Relaxed structures from a DFT study of interstitial H at the perfect basal screw dislocation in AlN (P63mc)

They can include metastable forms and reference structures, such as a clean host or a free molecule. Learned potentials proposed many of the starting structures, and made any amorphous part.

The defect in the perfect supercell (Al288HN288), relaxed in r2SCAN:
577
Lattice="16.144 -14.9349 0 16.144 14.9349 0 0 0 12.4276" pbc="T T T"
N 17.952 -13.078 0
Al 14.348 -12.462 0
N 14.353 -10.564 0
N 19.732 -10.536 0
Al 12.558 -9.973 0
Al 17.93 -9.955 0
N 12.56 -8.074 0
N 17.938 -8.065 0
N 23.316 -8.072 0
Al 8.974 -7.486 0
Al 14.353 -7.483 0
Al 19.732 -7.474 0
N 8.974 -5.586 0
N 14.354 -5.584 0
N 19.732 -5.578 0
N 25.11 -5.583 0
Al 7.183 -5.002 0
Al 12.561 -4.995 0
Al 17.938 -4.988 0
Al 23.317 -4.99 0
N 7.182 -3.099 0
N 12.56 -3.095 0
N 17.939 -3.09 0
N 23.317 -3.091 0
N 28.694 -3.097 0
Al 3.586 -2.574 0
Al 8.981 -2.51 0
Al 14.354 -2.504 0
Al 19.732 -2.5 0
Al 25.11 -2.503 0
N 3.589 -0.569 0
N 8.976 -0.61 0
N 14.354 -0.604 0
N 19.732 -0.601 0
N 25.111 -0.604 0
N 30.49 -0.609 0
Al 1.65 -0.034 0
Al 7.193 -0.017 0
Al 12.562 -0.016 0
Al 17.939 -0.012 0
Al 23.317 -0.013 0
Al 28.691 -0.018 0
H 3.562 0.458 0.001
N 7.175 1.878 0
N 12.557 1.884 0
N 17.938 1.888 0
N 23.319 1.887 0
N 28.701 1.881 0
Al 3.589 2.54 0
Al 8.974 2.473 0
Al 14.351 2.474 0
Al 19.732 2.477 0
Al 25.112 2.474 0
N 8.966 4.371 0
N 14.349 4.374 0
N 19.731 4.379 0
N 25.114 4.374 0
Al 7.175 4.965 0
Al 12.555 4.961 0
Al 17.938 4.965 0
Al 23.321 4.963 0
N 12.553 6.861 0
N 17.938 6.869 0
N 23.321 6.866 0
Al 14.346 7.448 0
Al 8.967 7.453 0
Al 19.731 7.455 0
N 14.345 9.349 0
N 19.731 9.368 0
Al 12.549 9.937 0
Al 17.93 9.934 0
N 17.937 11.857 0
Al 14.34 12.423 0
N 4.479 1.86 1.542
N 15.248 -13.057 1.553
Al 17.038 -12.461 1.559
N 11.662 -10.563 1.554
N 17.045 -10.566 1.551
Al 15.247 -9.972 1.554
Al 20.633 -9.955 1.561
N 9.87 -8.074 1.554
N 15.25 -8.074 1.554
N 20.628 -8.065 1.555
Al 11.664 -7.485 1.554
Al 17.041 -7.476 1.555
Al 22.423 -7.476 1.554
N 6.28 -5.579 1.554
N 11.665 -5.585 1.554
N 17.043 -5.58 1.554
N 22.421 -5.58 1.554
Al 9.872 -4.998 1.554
Al 15.249 -4.991 1.554
Al 20.628 -4.988 1.554
Al 26.005 -4.994 1.554
N 4.485 -3.077 1.551
N 9.871 -3.098 1.554
N 15.249 -3.093 1.554
N 20.628 -3.09 1.554
N 26.005 -3.095 1.554
Al 6.297 -2.522 1.556
Al 11.667 -2.507 1.554
Al 17.043 -2.501 1.554
Al 22.421 -2.501 1.554
Al 27.797 -2.507 1.554
N 0.876 -0.62 1.57
N 6.303 -0.619 1.56
N 11.665 -0.607 1.554
N 17.043 -0.602 1.554
N 22.421 -0.602 1.554
N 27.8 -0.607 1.554
Al 9.875 -0.018 1.554
Al 15.25 -0.014 1.554
Al 20.628 -0.012 1.554
Al 26.006 -0.015 1.554
Al 31.363 -0.02 1.565
N 9.866 1.881 1.554
N 15.248 1.886 1.554
N 20.628 1.888 1.553
N 26.009 1.884 1.553
Al 6.285 2.474 1.553
Al 11.662 2.473 1.554
Al 17.041 2.476 1.553
Al 22.422 2.476 1.554
Al 27.802 2.473 1.554
N 6.274 4.369 1.553
N 11.657 4.372 1.554
N 17.04 4.377 1.553
N 22.422 4.377 1.553
Al 9.865 4.962 1.554
Al 15.246 4.962 1.554
Al 20.629 4.965 1.553
Al 26.012 4.961 1.554
N 9.862 6.861 1.553
N 15.245 6.864 1.554
N 20.629 6.869 1.552
Al 11.656 7.45 1.554
Al 17.038 7.45 1.554
Al 22.425 7.45 1.554
N 11.655 9.35 1.554
N 17.037 9.355 1.553
Al 15.238 9.933 1.554
Al 20.633 9.934 1.558
N 15.239 11.835 1.554
Al 17.026 12.412 1.567
Al 4.555 -0.031 1.668
N 17.938 -13.058 3.106
Al 14.347 -12.462 3.109
N 14.353 -10.564 3.107
N 19.733 -10.566 3.103
Al 12.558 -9.973 3.107
Al 17.938 -9.97 3.108
N 12.56 -8.074 3.107
N 17.939 -8.073 3.106
N 23.316 -8.074 3.106
Al 8.973 -7.487 3.107
Al 14.353 -7.483 3.107
Al 19.731 -7.476 3.109
N 8.974 -5.586 3.107
N 14.354 -5.584 3.107
N 19.732 -5.579 3.108
N 25.109 -5.584 3.107
Al 7.182 -5.002 3.111
Al 12.561 -4.995 3.107
Al 17.939 -4.989 3.108
Al 23.317 -4.991 3.108
N 7.181 -3.1 3.11
N 12.561 -3.096 3.107
N 17.939 -3.091 3.107
N 23.316 -3.092 3.107
N 28.694 -3.098 3.108
Al 3.582 -2.522 3.121
Al 8.979 -2.512 3.109
Al 14.354 -2.504 3.107
Al 19.732 -2.501 3.107
Al 25.109 -2.504 3.107
N 3.582 -0.619 3.127
N 8.981 -0.611 3.11
N 14.354 -0.604 3.107
N 19.732 -0.601 3.107
N 25.11 -0.604 3.107
N 30.484 -0.611 3.114
Al 1.785 -0.018 3.118
Al 7.2 -0.02 3.121
Al 12.561 -0.016 3.107
Al 17.939 -0.012 3.107
Al 23.317 -0.013 3.107
Al 28.69 -0.018 3.11
N 7.175 1.878 3.106
N 12.557 1.883 3.107
N 17.938 1.888 3.107
N 23.319 1.887 3.107
N 28.7 1.882 3.107
Al 3.584 2.474 3.111
Al 8.973 2.473 3.107
Al 14.351 2.474 3.107
Al 19.732 2.476 3.107
Al 25.112 2.474 3.107
N 8.967 4.371 3.107
N 14.349 4.374 3.107
N 19.732 4.378 3.106
N 25.114 4.374 3.107
Al 7.175 4.963 3.108
Al 12.555 4.961 3.107
Al 17.937 4.963 3.107
Al 23.321 4.962 3.107
N 12.553 6.861 3.107
N 17.937 6.866 3.107
N 23.322 6.864 3.106
Al 14.346 7.448 3.108
Al 19.731 7.45 3.108
Al 8.967 7.452 3.107
N 14.345 9.349 3.108
N 19.732 9.355 3.107
Al 12.55 9.937 3.108
Al 17.934 9.932 3.111
N 17.935 11.835 3.11
Al 14.34 12.423 3.111
N 15.247 -13.055 4.66
Al 17.038 -12.462 4.663
N 11.662 -10.563 4.66
N 17.043 -10.565 4.659
Al 15.248 -9.972 4.661
Al 20.629 -9.971 4.661
N 9.869 -8.074 4.66
N 15.25 -8.074 4.66
N 20.627 -8.074 4.66
Al 11.664 -7.485 4.661
Al 17.042 -7.481 4.661
Al 22.421 -7.481 4.661
N 6.281 -5.586 4.662
N 11.665 -5.586 4.661
N 17.043 -5.583 4.66
N 22.42 -5.583 4.66
Al 9.872 -4.999 4.661
Al 15.25 -4.993 4.661
Al 20.628 -4.99 4.661
Al 26.005 -4.995 4.661
N 4.488 -3.101 4.662
N 9.872 -3.098 4.662
N 15.25 -3.094 4.66
N 20.628 -3.091 4.661
N 26.005 -3.095 4.661
Al 6.284 -2.513 4.663
Al 11.666 -2.507 4.661
Al 17.043 -2.502 4.661
Al 22.421 -2.502 4.661
Al 27.797 -2.507 4.661
N 0.892 -0.611 4.662
N 6.28 -0.611 4.661
N 11.666 -0.607 4.661
N 17.043 -0.602 4.66
N 22.421 -0.602 4.66
N 27.798 -0.607 4.662
Al 4.488 -0.02 4.679
Al 9.876 -0.018 4.663
Al 15.25 -0.014 4.66
Al 20.628 -0.012 4.66
Al 26.005 -0.016 4.661
Al 31.384 -0.019 4.664
N 4.484 1.877 4.659
N 9.866 1.881 4.66
N 15.248 1.886 4.66
N 20.628 1.888 4.66
N 26.009 1.884 4.66
Al 6.28 2.473 4.661
Al 11.661 2.473 4.661
Al 17.041 2.475 4.66
Al 22.422 2.475 4.66
Al 27.802 2.473 4.661
N 6.277 4.37 4.66
N 11.658 4.372 4.66
N 17.04 4.375 4.66
N 22.423 4.376 4.66
Al 9.865 4.962 4.661
Al 15.245 4.961 4.661
Al 20.629 4.962 4.66
Al 26.012 4.961 4.661
N 9.862 6.861 4.66
N 15.244 6.861 4.661
N 20.629 6.864 4.66
Al 11.656 7.45 4.661
Al 17.038 7.447 4.661
Al 22.425 7.447 4.661
N 11.655 9.349 4.661
N 17.037 9.349 4.661
Al 15.242 9.935 4.662
Al 20.632 9.931 4.664
N 15.243 11.836 4.661
Al 17.034 12.422 4.665
N 17.938 -13.056 6.214
Al 14.348 -12.463 6.214
N 14.353 -10.564 6.214
N 19.732 -10.565 6.214
Al 12.558 -9.974 6.214
Al 17.938 -9.971 6.214
N 12.56 -8.074 6.214
N 17.939 -8.074 6.214
N 23.316 -8.074 6.214
Al 8.973 -7.487 6.214
Al 14.353 -7.483 6.214
Al 19.731 -7.481 6.214
N 8.973 -5.586 6.214
N 14.354 -5.584 6.214
N 19.732 -5.582 6.214
N 25.109 -5.584 6.214
Al 7.181 -5 6.214
Al 12.561 -4.996 6.214
Al 17.939 -4.991 6.214
Al 23.317 -4.992 6.214
N 7.18 -3.099 6.214
N 12.561 -3.096 6.214
N 17.939 -3.092 6.214
N 23.316 -3.093 6.214
N 28.695 -3.097 6.214
Al 3.586 -2.517 6.214
Al 8.976 -2.51 6.214
Al 14.354 -2.504 6.214
Al 19.732 -2.501 6.214
Al 25.109 -2.504 6.214
N 3.583 -0.615 6.214
N 8.973 -0.609 6.214
N 14.354 -0.605 6.214
N 19.732 -0.601 6.214
N 25.109 -0.605 6.214
N 30.489 -0.61 6.214
Al 1.788 -0.02 6.214
Al 7.183 -0.02 6.214
Al 12.562 -0.016 6.214
Al 17.939 -0.013 6.214
Al 23.317 -0.014 6.214
Al 28.695 -0.018 6.214
N 7.175 1.879 6.214
N 12.557 1.883 6.214
N 17.938 1.888 6.214
N 23.319 1.886 6.214
N 28.7 1.882 6.214
Al 3.586 2.474 6.214
Al 8.971 2.472 6.214
Al 14.351 2.473 6.214
Al 19.732 2.475 6.214
Al 25.112 2.474 6.214
N 8.967 4.371 6.214
N 14.349 4.373 6.214
N 19.732 4.376 6.214
N 25.115 4.373 6.214
Al 7.175 4.963 6.214
Al 12.555 4.961 6.214
Al 17.937 4.961 6.214
Al 23.321 4.961 6.214
N 12.553 6.861 6.214
N 17.937 6.862 6.214
N 23.322 6.861 6.214
Al 14.346 7.448 6.214
Al 19.731 7.447 6.214
Al 8.966 7.452 6.214
N 14.346 9.349 6.214
N 19.73 9.349 6.214
Al 12.551 9.937 6.214
Al 17.935 9.933 6.214
N 17.937 11.835 6.214
Al 14.343 12.425 6.214
Al 4.488 -0.02 7.748
N 15.247 -13.055 7.768
Al 17.038 -12.462 7.765
N 11.662 -10.563 7.768
N 17.043 -10.565 7.769
Al 15.248 -9.972 7.767
Al 20.629 -9.971 7.766
N 9.869 -8.074 7.767
N 15.25 -8.074 7.768
N 20.627 -8.074 7.768
Al 11.664 -7.485 7.767
Al 17.042 -7.481 7.767
Al 22.421 -7.481 7.767
N 6.281 -5.586 7.767
N 11.665 -5.586 7.767
N 17.043 -5.583 7.768
N 22.42 -5.583 7.768
Al 9.872 -4.999 7.766
Al 15.25 -4.993 7.767
Al 20.628 -4.99 7.767
Al 26.005 -4.995 7.767
N 4.488 -3.101 7.766
N 9.872 -3.098 7.766
N 15.25 -3.094 7.767
N 20.628 -3.091 7.767
N 26.005 -3.095 7.767
Al 6.284 -2.513 7.765
Al 11.666 -2.507 7.767
Al 17.043 -2.502 7.767
Al 22.421 -2.502 7.767
Al 27.797 -2.507 7.766
N 0.892 -0.611 7.766
N 6.28 -0.611 7.767
N 11.666 -0.607 7.767
N 17.043 -0.602 7.768
N 22.421 -0.602 7.768
N 27.798 -0.607 7.766
Al 9.876 -0.018 7.765
Al 15.25 -0.014 7.768
Al 20.628 -0.012 7.768
Al 26.005 -0.016 7.767
Al 31.384 -0.019 7.764
N 4.484 1.877 7.769
N 9.866 1.881 7.767
N 15.248 1.886 7.768
N 20.628 1.888 7.768
N 26.009 1.884 7.767
Al 6.28 2.473 7.766
Al 11.661 2.473 7.767
Al 17.041 2.475 7.768
Al 22.422 2.475 7.768
Al 27.802 2.473 7.767
N 6.277 4.37 7.768
N 11.658 4.372 7.768
N 17.04 4.375 7.768
N 22.423 4.375 7.768
Al 9.865 4.962 7.767
Al 15.245 4.961 7.767
Al 20.629 4.962 7.768
Al 26.012 4.961 7.767
N 9.862 6.861 7.767
N 15.244 6.861 7.767
N 20.629 6.864 7.768
Al 11.656 7.45 7.767
Al 17.038 7.447 7.766
Al 22.425 7.447 7.767
N 11.655 9.349 7.767
N 17.037 9.349 7.767
Al 15.242 9.935 7.766
Al 20.632 9.932 7.764
N 15.243 11.836 7.767
Al 17.034 12.423 7.763
N 17.938 -13.058 9.322
Al 14.347 -12.462 9.319
N 14.353 -10.564 9.322
N 19.733 -10.566 9.325
Al 12.558 -9.973 9.321
Al 17.938 -9.969 9.32
N 12.56 -8.074 9.321
N 17.939 -8.073 9.322
N 23.316 -8.074 9.322
Al 8.973 -7.486 9.321
Al 14.353 -7.483 9.321
Al 19.731 -7.476 9.319
N 8.974 -5.586 9.321
N 14.354 -5.584 9.321
N 19.732 -5.579 9.32
N 25.109 -5.584 9.321
Al 7.182 -5.002 9.317
Al 12.561 -4.995 9.321
Al 17.939 -4.989 9.32
Al 23.317 -4.991 9.32
N 7.181 -3.1 9.318
N 12.561 -3.096 9.32
N 17.939 -3.091 9.321
N 23.316 -3.092 9.321
N 28.694 -3.098 9.32
Al 3.582 -2.522 9.307
Al 8.979 -2.512 9.319
Al 14.354 -2.504 9.321
Al 19.732 -2.501 9.321
Al 25.109 -2.504 9.321
N 3.582 -0.619 9.301
N 8.981 -0.611 9.319
N 14.354 -0.604 9.321
N 19.732 -0.601 9.321
N 25.11 -0.604 9.321
N 30.484 -0.611 9.315
Al 1.786 -0.018 9.31
Al 7.2 -0.02 9.307
Al 12.561 -0.016 9.32
Al 17.939 -0.012 9.321
Al 23.317 -0.013 9.321
Al 28.69 -0.018 9.318
N 7.175 1.878 9.322
N 12.557 1.883 9.321
N 17.938 1.888 9.321
N 23.319 1.887 9.321
N 28.7 1.882 9.321
Al 3.584 2.474 9.317
Al 8.973 2.473 9.32
Al 14.351 2.474 9.321
Al 19.732 2.476 9.321
Al 25.112 2.474 9.321
N 8.967 4.371 9.321
N 14.349 4.374 9.321
N 19.732 4.378 9.322
N 25.114 4.374 9.321
Al 7.175 4.963 9.32
Al 12.555 4.961 9.321
Al 17.937 4.963 9.321
Al 23.321 4.962 9.321
N 12.553 6.861 9.321
N 17.937 6.866 9.321
N 23.322 6.864 9.321
Al 14.346 7.448 9.32
Al 19.731 7.45 9.32
Al 8.967 7.452 9.321
N 14.345 9.349 9.32
N 19.732 9.355 9.321
Al 12.55 9.937 9.32
Al 17.934 9.932 9.317
N 17.935 11.835 9.318
Al 14.34 12.423 9.317
Al 4.555 -0.031 10.76
N 15.249 -13.057 10.874
Al 17.038 -12.461 10.869
N 11.662 -10.563 10.874
N 17.045 -10.566 10.877
Al 15.247 -9.972 10.874
Al 20.633 -9.955 10.867
N 9.87 -8.074 10.874
N 15.25 -8.074 10.874
N 20.628 -8.065 10.873
Al 11.664 -7.485 10.874
Al 17.041 -7.476 10.873
Al 22.423 -7.476 10.874
N 6.28 -5.579 10.874
N 11.665 -5.585 10.874
N 17.043 -5.58 10.874
N 22.421 -5.58 10.874
Al 9.872 -4.998 10.874
Al 15.249 -4.991 10.874
Al 20.628 -4.988 10.874
Al 26.005 -4.994 10.874
N 4.485 -3.077 10.877
N 9.871 -3.098 10.874
N 15.249 -3.093 10.874
N 20.628 -3.09 10.874
N 26.005 -3.095 10.874
Al 6.298 -2.522 10.872
Al 11.667 -2.507 10.874
Al 17.043 -2.501 10.874
Al 22.421 -2.501 10.874
Al 27.797 -2.507 10.874
N 0.876 -0.62 10.858
N 6.303 -0.619 10.867
N 11.665 -0.607 10.874
N 17.043 -0.602 10.874
N 22.421 -0.602 10.874
N 27.8 -0.607 10.874
Al 9.875 -0.018 10.873
Al 15.25 -0.014 10.874
Al 20.628 -0.012 10.874
Al 26.006 -0.015 10.874
Al 31.363 -0.02 10.863
N 4.479 1.86 10.885
N 9.866 1.881 10.874
N 15.248 1.886 10.874
N 20.628 1.888 10.874
N 26.009 1.884 10.874
Al 6.285 2.474 10.875
Al 11.662 2.473 10.874
Al 17.041 2.476 10.874
Al 22.422 2.476 10.874
Al 27.802 2.473 10.874
N 6.274 4.369 10.875
N 11.657 4.372 10.874
N 17.04 4.377 10.875
N 22.422 4.377 10.875
Al 9.865 4.962 10.874
Al 15.246 4.962 10.874
Al 20.629 4.965 10.875
Al 26.012 4.961 10.874
N 9.862 6.861 10.874
N 15.245 6.864 10.874
N 20.629 6.869 10.875
Al 11.656 7.45 10.874
Al 17.038 7.45 10.874
Al 22.425 7.45 10.874
N 11.655 9.35 10.874
N 17.037 9.355 10.875
Al 15.238 9.933 10.874
Al 20.633 9.935 10.87
N 15.239 11.835 10.874
Al 17.026 12.412 10.861
